Relaxed point defects in Ba2Nb2O7 (C2/m)

Each is one defect in a periodic cell, named by the atoms that it adds and removes. Nearby atoms may have rearranged, and its site needn't be the most stable one. Unless it was free, the lattice is the bulk crystal's, which may come from another functional.

Ru in place of one Ba atom (Ba9Nb10O35Ru, charge -3, atomic moments summing to 1 μB), loosely relaxed in HSE06:
55
Lattice="0 10.4999 0 9.0974 0 -5.3196 -1.8056 5.2499 -10.6977" pbc="T T T"
Ba 7.102 12.492 -15.643
O 7.43 10.236 -14.137
Nb 3.913 10.718 -13.532
O 6.748 5.1 -13.307
Nb 4.856 5.143 -12.911
O 1.707 5.192 -12.346
O 4.968 10.637 -12.008
O 4.506 14.106 -11.972
O 4.548 6.641 -11.899
O 0.79 9.167 -11.801
Ba 6.173 8.479 -10.935
Ba 2.121 13.523 -10.802
Ba 2.166 7.316 -10.674
Ba 6.214 12.531 -10.685
Ru -0.45 9.75 -10.328
O 7.84 6.702 -9.661
O 7.958 3.62 -9.539
O 3.911 8.948 -9.415
O 3.871 12.027 -9.433
O 0.081 6.53 -9.349
O -0.056 14.074 -9.329
O 3.17 5.087 -9.226
O 6.921 10.386 -9.248
Nb 7.976 5.211 -8.594
Nb 3.587 10.494 -8.452
Nb -0.429 5.104 -8.383
O 6.032 5.143 -7.961
Nb 4.111 5.141 -7.658
Nb -0.157 10.388 -7.663
Nb 7.884 10.435 -7.668
O 1.83 10.53 -7.708
O 4.694 10.524 -6.99
O 8.796 5.425 -6.88
O 7.481 1.45 -6.781
O 0.552 5.117 -6.821
O -0.567 11.978 -6.759
O 3.598 6.654 -6.719
O 3.634 3.687 -6.627
O -0.422 8.928 -6.556
O 7.552 8.964 -6.597
Ba 5.152 8.413 -5.51
Ba 5.365 2.09 -5.384
Ba 1.202 3.048 -5.396
Ba 1.215 7.232 -5.401
O 2.878 8.966 -4.276
O 2.927 1.45 -4.197
O 6.414 6.737 -4.021
O 5.768 10.432 -3.821
O 1.049 5.195 -3.682
O 5.778 3.818 -3.584
Nb 2.556 10.441 -3.223
O 0.667 10.502 -2.87
O 3.9 5.911 -2.455
Nb 1.893 5.562 -1.892
O 1.837 7.358 -1.422

Ru in place of one Ba atom (Ba9Nb10O35Ru, charge -4), loosely relaxed in HSE06:
55
Lattice="0 10.4999 0 9.0974 0 -5.3196 -1.8056 5.2499 -10.6977" pbc="T T T"
Ba 7.14 12.438 -15.618
Nb 3.879 10.755 -13.512
O 6.725 5.113 -13.303
O 2.134 11.287 -12.972
Nb 4.828 5.131 -12.927
O 1.776 5.164 -12.395
O 0.749 8.988 -12.086
O 5.043 10.579 -12.07
O 4.536 6.662 -11.959
O 4.508 14.094 -11.971
Ba 6.168 8.455 -10.896
Ba 2.062 13.426 -10.865
Ba 2.126 7.348 -10.738
Ba 6.187 12.505 -10.65
Ru -0.149 9.74 -10.379
O 7.81 6.695 -9.682
O 7.93 3.574 -9.494
O 3.815 11.974 -9.464
O 3.879 8.9 -9.398
O -0.083 14.192 -9.423
O 0.04 6.65 -9.276
O 3.147 5.079 -9.241
O 6.953 10.361 -9.233
O -1.486 10.184 -8.926
Nb 8 5.209 -8.604
Nb 3.483 10.457 -8.472
Nb -0.45 5.158 -8.39
O 5.997 5.139 -7.983
Nb 4.087 5.122 -7.675
Nb 7.908 10.422 -7.652
Nb -0.141 10.434 -7.629
O 1.841 10.514 -7.472
O 4.673 10.514 -7.071
O 8.717 5.474 -6.88
O 7.481 1.431 -6.76
O 0.536 5.102 -6.833
O -0.62 12.05 -6.809
O 3.615 3.648 -6.657
O 3.578 6.622 -6.702
O 7.567 8.959 -6.576
O -0.469 8.959 -6.531
Ba 5.156 8.4 -5.579
Ba 5.333 2.075 -5.41
Ba 1.179 7.24 -5.392
Ba 1.196 3.061 -5.328
O 2.901 8.932 -4.297
O 2.945 1.401 -4.229
O 6.39 6.765 -4.003
O 5.782 10.411 -3.862
O 5.597 3.896 -3.651
O 1.001 5.19 -3.678
Nb 2.577 10.404 -3.242
O 0.689 10.501 -2.861
Nb 1.878 5.562 -1.792
O 1.745 7.429 -1.496

La in place of one Ba atom (Ba19LaNb20O70, charge +1), loosely relaxed in r2SCAN:
110
Lattice="-6.1946 -5.2499 10.6743 6.9029 10.4999 5.3664 -6.9029 10.4999 -5.3664" pbc="T T T"
Nb -5.625 10.578 -3.196
O -3.487 15.669 -2.708
O -4.63 10.575 -1.647
O -5.682 6.732 -1.274
O -1.706 8.967 -1.276
O -1.742 12.007 -1.225
Ba -4.032 8.418 -0.067
La 0.001 3.214 0.01
Ba -8 7.294 -0.02
Ba -0.016 7.35 0.01
Ba -4.045 12.569 0.056
O -2.114 3.655 1.16
O -2.355 6.7 1.193
O -6.321 8.918 1.242
O -2.318 14.201 1.23
O -2.325 17.245 1.212
O -6.42 11.938 1.253
O 0.562 5.073 1.451
O -7.44 5.174 1.541
O -3.418 10.452 1.526
O 0.595 15.722 1.54
Nb -2.624 5.157 2.167
Nb -2.656 15.726 2.217
Nb -6.72 10.411 2.251
Nb 1.35 10.509 2.254
O -4.518 5.011 2.577
O -0.587 -0.005 2.671
O -0.546 10.505 2.703
O -4.555 15.71 2.664
O 3.475 15.688 2.705
O -8.619 10.281 2.756
Nb -2.489 -0.031 3.107
Nb -6.421 5.144 3.077
Nb 1.522 5.169 3.063
Nb -2.457 10.464 3.103
Nb 1.559 15.702 3.112
O -1.658 5.213 3.731
O -9.646 5.174 3.791
O -5.698 10.449 3.782
O 2.365 10.528 3.802
O -1.656 15.722 3.771
O 1.177 6.732 3.978
O -2.789 -1.543 4.128
O -2.826 1.516 4.064
O -6.806 3.65 4.095
O 1.183 3.699 4.12
O -6.718 6.684 4.054
O -2.792 8.937 4.091
O -2.827 11.986 4.08
O 1.219 14.177 4.102
O 5.244 9.075 4.189
O 5.432 12.146 4.222
Ba -5.112 2.039 5.348
Ba -9.09 7.304 5.251
Ba -1.099 7.312 5.337
Ba -5.093 8.366 5.349
Ba 2.892 8.372 5.309
Ba -5.116 12.567 5.327
Ba -1.1 13.59 5.318
Ba -9.093 3.111 5.381
Ba -1.137 3.113 5.358
Ba 2.922 12.573 5.385
O -11.605 6.89 6.439
O -11.455 3.819 6.49
O -7.421 8.92 6.548
O -3.442 3.682 6.603
O -3.396 6.724 6.567
O 0.598 8.945 6.565
O -7.442 11.974 6.56
O 0.619 11.996 6.602
O -3.394 14.203 6.55
O -7.373 1.485 6.708
O -3.375 17.268 6.651
O -0.531 5.21 6.884
O -8.573 5.277 6.871
O 3.446 10.443 6.901
O -4.527 10.487 6.889
O -4.571 -0.052 6.958
Nb -7.771 10.443 7.54
Nb -7.722 -0.074 7.626
Nb -3.767 5.224 7.575
Nb 0.276 10.463 7.576
Nb -3.702 15.702 7.582
O -5.674 5.28 7.992
O -1.625 10.478 8.01
O -5.606 15.703 8.01
Nb -7.575 5.262 8.429
Nb -3.529 10.49 8.442
Nb -3.611 -0.08 8.527
Nb 0.444 5.221 8.453
O -2.792 5.229 9.143
O 1.254 10.442 9.147
O -6.801 10.473 9.108
O -6.763 -0.175 9.239
O 0.108 6.754 9.433
O -3.889 8.964 9.418
O -3.873 12.006 9.449
O -4.084 -1.587 9.543
O -3.885 1.467 9.491
O 0.093 3.709 9.456
Ba -2.191 3.177 10.737
Ba -2.199 7.346 10.654
Ba 1.817 8.341 10.7
Ba -6.206 8.382 10.656
Ba -6.199 12.572 10.663
O -4.5 6.757 11.907
O -0.493 8.953 11.939
O -4.512 3.718 11.955
O -1.573 5.326 12.325
Nb -0.568 5.324 13.867

La in place of one Ba atom (Ba9LaNb10O35, atomic moments summing to 0.8 μB), loosely relaxed in HSE06:
55
Lattice="0 10.4999 0 9.0974 0 -5.3196 -1.8056 5.2499 -10.6977" pbc="T T T"
Nb 4.66 10.444 -13.86
O 6.668 5.252 -13.301
Nb 4.777 5.302 -12.875
O 1.672 5.308 -12.282
O 5.587 10.441 -12.256
O 4.492 6.832 -11.9
O 4.465 14.285 -11.888
O 0.667 11.865 -11.776
Ba 6.154 12.552 -10.766
Ba 2.113 7.451 -10.738
Ba -1.739 12.513 -10.717
Ba 2.171 13.699 -10.668
Ba 6.207 8.433 -10.612
O 7.841 3.724 -9.507
O -0.373 6.894 -9.515
O -0.211 14.352 -9.514
O 3.899 9.003 -9.413
O 3.875 12.024 -9.429
O 7.906 6.744 -9.325
O -1.193 10.29 -9.196
O 2.749 5.367 -9.146
O 6.863 10.586 -9.032
Nb -0.58 5.34 -8.508
Nb 7.528 5.182 -8.445
Nb 3.533 10.515 -8.439
O 5.638 5.232 -8.072
O 1.639 10.463 -7.999
Nb 3.749 5.286 -7.614
Nb -0.246 10.403 -7.594
Nb 7.881 10.563 -7.513
O 0.439 5.334 -6.991
O 4.516 10.531 -6.89
O 8.419 5.081 -6.817
O 3.387 3.741 -6.687
O -0.623 11.961 -6.712
O 3.46 6.765 -6.565
O 7.644 1.604 -6.488
O -0.54 8.952 -6.516
O 7.52 9.062 -6.526
Ba 5.114 2.134 -5.371
Ba 1.093 3.164 -5.429
La 9.09 3.244 -5.342
Ba 5.165 8.419 -5.318
Ba 1.169 7.246 -5.232
O 2.795 1.518 -4.176
O 6.935 3.721 -4.234
O 6.844 6.766 -4.079
O 2.858 8.978 -4.097
O 1.745 5.084 -3.817
O 5.641 10.559 -3.757
Nb 2.522 10.517 -3.153
O 4.606 5.116 -2.796
O 0.635 10.463 -2.711
Nb 2.673 5.108 -2.175
O 1.961 3.611 -1.146

La in place of one Ba atom (Ba9LaNb10O35, charge -1), loosely relaxed in HSE06:
55
Lattice="0 10.4999 0 9.0974 0 -5.3196 -1.8056 5.2499 -10.6977" pbc="T T T"
O 5.125 11.92 -14.729
Nb 4.411 10.457 -13.763
O 6.804 5.235 -13.363
Nb 4.929 5.243 -12.86
O 1.572 5.286 -12.289
O 5.325 10.416 -12.155
O 4.579 14.22 -11.893
O 4.613 6.712 -11.81
O 0.644 11.806 -11.779
Ba 2.167 7.504 -10.874
Ba 2.216 13.623 -10.776
Ba -1.76 12.464 -10.689
Ba 6.157 12.467 -10.721
Ba 6.185 8.433 -10.588
O -0.318 6.895 -9.615
O -0.155 14.306 -9.571
O 7.843 3.702 -9.503
O 7.909 6.717 -9.326
O 3.925 8.958 -9.307
O 3.893 11.996 -9.346
O -1.043 10.238 -9.19
O 2.615 5.316 -9.147
O 6.787 10.528 -8.952
Nb -0.453 5.333 -8.598
Nb 7.454 5.164 -8.466
Nb 3.625 10.483 -8.328
O 5.552 5.219 -8.208
O 1.741 10.44 -7.817
Nb 3.681 5.263 -7.652
Nb -0.162 10.371 -7.559
Nb 7.725 10.534 -7.369
O 0.499 5.326 -7.025
O 8.296 5.061 -6.818
O 4.647 10.512 -6.802
O 3.393 3.73 -6.679
O -0.622 11.92 -6.695
O 3.44 6.744 -6.594
O -0.549 8.942 -6.479
O 7.586 1.624 -6.391
O 7.433 9.021 -6.384
Ba 1.088 3.168 -5.438
Ba 5.072 2.148 -5.179
Ba 1.158 7.206 -5.246
Ba 5.092 8.248 -5.029
O 2.644 1.459 -4.175
O 6.843 3.787 -4.151
O 2.681 8.98 -4.064
O 1.834 5.076 -3.834
O 5.711 10.519 -3.682
O 4.46 6.153 -3.085
Nb 2.343 10.502 -3.103
O 0.475 10.447 -2.581
Nb 2.865 5.181 -2.285
O 2.033 3.705 -1.221
La 0.047 3.3 -0.068
